Relaxed structures: R-3m Ba3V2O8(0001) on Fd-3m Si(111)

3 cells of Ba3V2O8(0001) on 7 of Si(111), with [10-10] along [2-31]; the film is strained by +2.0% and +2.0% in the plane and −1.0% along its normal. The learned potential PET-MAD placed the film on the substrate, for up to three pairs of terminations. DFT then relaxed up to 6 Å on each side of the interface, with the rest of the substrate held and the rest of the film rigid, and the same atoms of each slab alone.

The interface (27 Ba, 7 H, 72 O, 112 Si and 18 V atoms), relaxed in r2SCAN+rVV10:
236
Lattice="-1.9202 9.9774 0 -7.6806 -6.6516 0 0 0 60.48" pbc="T T F"
H -5.749 -3.32 7.029
H -7.669 0.006 7.029
H -3.829 0.006 7.029
H -9.589 3.332 7.029
H -5.749 3.332 7.029
H -1.909 3.332 7.029
H -3.829 6.657 7.029
Si -5.752 -3.322 8.522
Si -7.672 0.004 8.522
Si -3.832 0.004 8.522
Si -9.592 3.33 8.522
Si -5.752 3.33 8.522
Si -1.911 3.33 8.522
Si -3.832 6.655 8.522
Si -7.673 -2.215 9.279
Si -3.833 -2.215 9.279
Si -5.753 1.111 9.279
Si -1.913 1.111 9.279
Si -7.673 4.437 9.279
Si -3.833 4.437 9.279
Si -1.912 7.763 9.279
Si -7.671 -2.214 11.628
Si -3.831 -2.214 11.628
Si -5.751 1.112 11.628
Si -1.911 1.112 11.628
Si -7.671 4.438 11.628
Si -3.831 4.438 11.628
Si -1.911 7.764 11.628
Si -7.671 -4.431 12.407
Si -5.751 -1.106 12.407
Si -1.911 -1.106 12.407
Si -7.671 2.22 12.407
Si -3.831 2.22 12.407
Si -5.751 5.546 12.407
Si -1.91 5.546 12.407
Si -7.681 -4.434 14.754
Si -5.76 -1.109 14.754
Si -1.92 -1.109 14.754
Si -7.681 2.217 14.754
Si -3.84 2.217 14.754
Si -5.76 5.543 14.754
Si -1.92 5.543 14.754
Si -5.76 -3.326 15.538
Si -7.681 0 15.538
Si -3.84 0 15.538
Si 0 0 15.538
Si -5.76 3.326 15.538
Si -1.92 3.326 15.538
Si -3.84 6.652 15.538
Si -5.76 -3.326 17.889
Si -7.681 0 17.889
Si -3.84 0 17.889
Si 0 0 17.889
Si -5.76 3.326 17.889
Si -1.92 3.326 17.889
Si -3.84 6.652 17.889
Si -7.681 -2.217 18.673
Si -3.84 -2.217 18.673
Si -5.76 1.109 18.673
Si -1.92 1.109 18.673
Si -7.681 4.434 18.673
Si -3.84 4.434 18.673
Si -1.92 7.76 18.673
Si -7.681 -2.217 21.025
Si -3.84 -2.217 21.025
Si -5.76 1.109 21.025
Si -1.92 1.109 21.025
Si -7.681 4.434 21.025
Si -3.84 4.434 21.025
Si -1.92 7.76 21.025
Si -7.681 -4.434 21.809
Si -5.76 -1.109 21.809
Si -1.92 -1.109 21.809
Si -7.681 2.217 21.809
Si -3.84 2.217 21.809
Si -5.76 5.543 21.809
Si -1.92 5.543 21.809
Si -7.681 -4.434 24.161
Si -5.76 -1.109 24.161
Si -1.92 -1.109 24.161
Si -7.681 2.217 24.161
Si -3.84 2.217 24.161
Si -5.76 5.543 24.161
Si -1.92 5.543 24.161
Si -5.76 -3.326 24.945
Si -7.681 0 24.945
Si -3.84 0 24.945
Si 0 0 24.945
Si -5.76 3.326 24.945
Si -1.92 3.326 24.945
Si -3.84 6.652 24.945
Si -5.773 -3.33 27.31
Si -7.683 -0.007 27.32
Si -3.855 0.002 27.31
Si -5.754 3.315 27.31
Si -1.926 3.314 27.318
Si -3.837 6.641 27.306
Si -1.928 9.967 27.305
Si -7.691 -2.224 28.108
Si -3.839 -2.225 28.061
Si -5.774 1.106 28.127
Si -1.923 1.087 28.095
Si -7.68 4.419 28.06
Si -3.843 4.432 28.111
Si -1.923 7.753 28.091
Si -3.802 -2.165 30.446
Si -7.7 4.448 30.44
Si -7.665 -2.168 30.491
Si -5.63 1.158 30.511
Si -1.966 1.207 30.469
Si -3.744 4.337 30.498
Si -1.883 7.753 30.475
Si -5.697 5.533 30.653
Si -1.872 -1.048 31.019
Si -7.618 2.226 31.028
Si -7.672 -4.388 31.092
Si -5.715 -1.085 31.097
Si -1.907 5.559 31.23
Si -3.808 2.229 31.507
Ba -7.139 -0.003 34.104
Ba -1.444 1.125 34.116
Ba -5.155 5.469 34.11
O -2.167 -1.561 34.427
O -7.924 -2.65 34.501
O -5.121 -2.498 34.541
O -6.034 2.855 34.475
O -6.397 -4.985 34.572
O -4.411 0.583 34.641
O -8.979 1.985 34.575
O -2.49 6.125 34.55
O -3.269 3.145 34.721
V -6.487 -3.365 35.108
V -2.656 7.743 35.097
V -4.62 2.195 35.183
Ba -3.894 -1.217 36.621
O -7.199 -0.051 36.555
O -1.409 1.087 36.56
Ba -7.731 3.298 36.632
Ba -1.907 4.429 36.644
O -5.261 5.535 36.554
O -6.532 -3.318 36.817
O -2.778 7.768 36.799
O -4.825 2.224 36.869
V -7.14 -0.032 38.26
V -1.382 1.075 38.262
V -5.222 5.508 38.26
O -7.597 -6.27 38.814
O -3.433 -2.853 38.816
O -8.475 -0.954 38.815
O -5.677 -0.727 38.814
O -2.714 0.154 38.815
O -7.273 1.581 38.816
O -1.513 2.689 38.816
O -6.554 4.589 38.815
O -3.757 4.816 38.814
Ba -6.501 -3.36 39.408
Ba -4.581 2.183 39.408
Ba -2.661 7.726 39.408
Ba -3.943 -1.141 40.981
Ba -7.784 3.293 40.981
Ba -2.023 4.401 40.981
O -7.732 -4.65 41.576
O -4.768 -3.78 41.572
O -7.001 -1.648 41.574
O -1.24 -0.54 41.574
O -8.608 0.654 41.572
O -5.812 0.893 41.576
O -2.847 1.763 41.572
O -5.081 3.895 41.574
O -3.892 6.436 41.576
V -7.142 -0.034 42.148
V -1.381 1.075 42.148
V -5.221 5.509 42.148
O -3.944 -1.14 43.563
O -7.784 3.294 43.563
O -2.024 4.403 43.563
Ba -6.5 -3.36 43.705
Ba -4.58 2.183 43.705
Ba -2.66 7.726 43.705
O -7.145 -0.033 43.847
O -1.384 1.075 43.847
O -5.225 5.51 43.847
V -3.941 -1.142 45.263
V -7.782 3.293 45.263
V -2.021 4.401 45.263
O -5.993 -5.071 45.838
O -8.237 -2.944 45.836
O -5.274 -2.063 45.837
O -2.477 -1.835 45.836
O -4.073 0.472 45.838
O -9.115 2.372 45.837
O -6.317 2.599 45.836
O -3.354 3.48 45.837
O -2.153 6.015 45.838
Ba -7.141 -0.034 46.43
Ba -1.381 1.075 46.43
Ba -5.221 5.509 46.43
Ba -6.503 -3.359 48.003
Ba -4.583 2.184 48.003
Ba -2.663 7.727 48.003
O -7.328 -5.997 48.594
O -3.8 -2.757 48.596
O -8.373 -1.324 48.599
O -5.408 -0.454 48.594
O -2.612 -0.215 48.599
O -7.641 1.678 48.596
O -1.88 2.786 48.596
O -6.452 4.219 48.599
O -3.487 5.088 48.594
V -3.942 -1.142 49.15
V -7.782 3.292 49.15
V -2.021 4.4 49.15
O -6.487 -3.361 50.551
O -4.566 2.182 50.551
O -2.646 7.725 50.551
Ba -7.146 -0.034 50.787
Ba -1.385 1.075 50.787
Ba -5.226 5.509 50.787
O -3.939 -1.142 50.855
O -7.779 3.293 50.855
O -2.019 4.401 50.855
V -6.498 -3.359 52.254
V -4.578 2.184 52.254
V -2.658 7.727 52.254
O -7.869 -4.212 52.82
O -5.077 -4.117 52.832
O -6.556 -1.747 52.822
O -0.795 -0.638 52.822
O -8.918 0.318 52.832
O -5.949 1.331 52.82
O -3.157 1.426 52.832
O -4.636 3.796 52.822
O -4.028 6.874 52.82
Ba -3.939 -1.147 53.301
Ba -7.78 3.288 53.301
Ba -2.019 4.396 53.301

The strained slab of R-3m Ba3V2O8(0001) alone (27 Ba, 72 O and 18 V atoms), relaxed in r2SCAN+rVV10:
117
Lattice="-1.9202 9.9774 0 -7.6806 -6.6516 0 0 0 33.6" pbc="T T F"
Ba -7.135 -0.04 7.208
Ba -1.375 1.069 7.208
Ba -5.215 5.503 7.208
O -6.434 -4.976 7.662
O -7.924 -2.613 7.665
O -5.134 -2.504 7.661
O -2.163 -1.505 7.665
O -4.514 0.567 7.662
O -8.974 1.93 7.661
O -6.003 2.93 7.665
O -3.213 3.039 7.661
O -2.594 6.11 7.662
V -6.496 -3.365 8.241
V -4.576 2.178 8.241
V -2.656 7.721 8.241
O -7.137 -0.037 9.647
O -1.377 1.071 9.647
O -5.217 5.506 9.647
Ba -3.937 -1.148 9.728
Ba -7.778 3.287 9.728
Ba -2.017 4.395 9.728
O -6.493 -3.365 9.943
O -4.573 2.178 9.943
O -2.653 7.721 9.943
V -7.137 -0.038 11.353
V -1.377 1.071 11.353
V -5.217 5.505 11.353
O -7.593 -6.274 11.909
O -3.428 -2.858 11.91
O -8.47 -0.959 11.909
O -5.673 -0.731 11.909
O -2.71 0.15 11.909
O -7.269 1.576 11.91
O -1.508 2.685 11.91
O -6.55 4.584 11.909
O -3.752 4.812 11.909
Ba -6.497 -3.364 12.502
Ba -4.577 2.179 12.502
Ba -2.657 7.722 12.502
Ba -3.939 -1.146 14.076
Ba -7.779 3.288 14.076
Ba -2.018 4.397 14.076
O -7.728 -4.654 14.671
O -4.763 -3.785 14.666
O -6.996 -1.653 14.668
O -1.236 -0.544 14.668
O -8.603 0.649 14.666
O -5.808 0.889 14.671
O -2.843 1.758 14.666
O -5.076 3.89 14.668
O -3.888 6.432 14.671
V -7.137 -0.038 15.242
V -1.377 1.07 15.242
V -5.217 5.505 15.242
O -3.939 -1.145 16.658
O -7.78 3.29 16.658
O -2.019 4.398 16.658
Ba -6.495 -3.365 16.799
Ba -4.575 2.178 16.799
Ba -2.655 7.721 16.799
O -7.14 -0.038 16.942
O -1.38 1.071 16.942
O -5.22 5.505 16.942
V -3.937 -1.146 18.357
V -7.777 3.288 18.357
V -2.017 4.397 18.357
O -5.988 -5.075 18.932
O -8.233 -2.948 18.931
O -5.27 -2.067 18.931
O -2.472 -1.84 18.931
O -4.068 0.468 18.932
O -9.11 2.367 18.931
O -6.313 2.595 18.931
O -3.35 3.476 18.931
O -2.148 6.011 18.932
Ba -7.137 -0.039 19.524
Ba -1.376 1.07 19.524
Ba -5.217 5.504 19.524
Ba -6.499 -3.363 21.098
Ba -4.579 2.18 21.098
Ba -2.658 7.723 21.098
O -7.323 -6.002 21.688
O -3.796 -2.761 21.69
O -8.368 -1.328 21.693
O -5.403 -0.459 21.688
O -2.607 -0.22 21.693
O -7.636 1.673 21.69
O -1.876 2.781 21.69
O -6.448 4.215 21.693
O -3.483 5.084 21.688
V -3.937 -1.147 22.245
V -7.777 3.287 22.245
V -2.017 4.396 22.245
O -6.482 -3.366 23.645
O -4.562 2.177 23.645
O -2.642 7.72 23.645
O -3.934 -1.146 23.949
Ba -7.141 -0.039 23.881
Ba -1.381 1.07 23.881
O -7.775 3.288 23.949
O -2.014 4.397 23.949
Ba -5.221 5.504 23.881
V -6.493 -3.364 25.348
V -4.573 2.179 25.348
V -2.653 7.722 25.348
O -7.864 -4.216 25.914
O -5.073 -4.121 25.927
O -6.551 -1.751 25.916
O -0.791 -0.643 25.916
O -8.913 0.313 25.927
O -5.944 1.327 25.914
O -3.153 1.422 25.927
O -4.631 3.792 25.916
O -4.024 6.869 25.914
Ba -3.935 -1.151 26.396
Ba -7.775 3.283 26.396
Ba -2.015 4.392 26.396
